Relaxed structures from a DFT study of these cases:
- bulk wurtzite GaN; stress-free
- bulk rock-salt HfN; stress-free
- a shorted capacitor of wurtzite GaN (0001) between Hf-ended HfN(111) electrodes; 8 cation planes thick, rock-salt HfN strained to fit the film, single domain

They can include metastable forms, forms that only their symmetry keeps from distorting, and reference structures, such as a clean host or a free molecule. Many lattices were held, and may come from another functional. Learned potentials proposed many of the starting structures, and made any amorphous part.

A periodic stack of film and electrode (8 Ga, 4 Hf and 11 N atoms), relaxed in r2SCAN+rVV10 with its third lattice vector free:
23
Lattice="3.1813 0 0 -1.5906 2.7551 0 0.0488 1.9096 32.016" pbc="T T T"
N 1.603 2.757 1.894
Ga 1.604 0.919 2.495
N 1.599 0.918 4.463
Ga 1.6 2.755 5.081
N 1.6 2.759 7.046
Ga 1.6 0.923 7.664
N 1.604 0.918 9.628
Ga 1.604 2.754 10.243
N 1.605 2.761 12.207
Ga 1.605 0.925 12.824
N 1.603 0.932 14.79
Ga 1.603 2.769 15.43
Ga 1.612 2.804 17.883
N 1.603 2.822 19.791
Hf 0.013 3.747 20.827
N 0.018 1.904 22.188
Hf 1.609 2.827 23.538
N 0.032 3.746 24.826
Hf 0.046 1.911 26.092
N 1.632 2.837 27.415
Hf 0.049 3.745 28.852
N 0.047 1.913 29.827
Ga 0.061 1.903 31.898
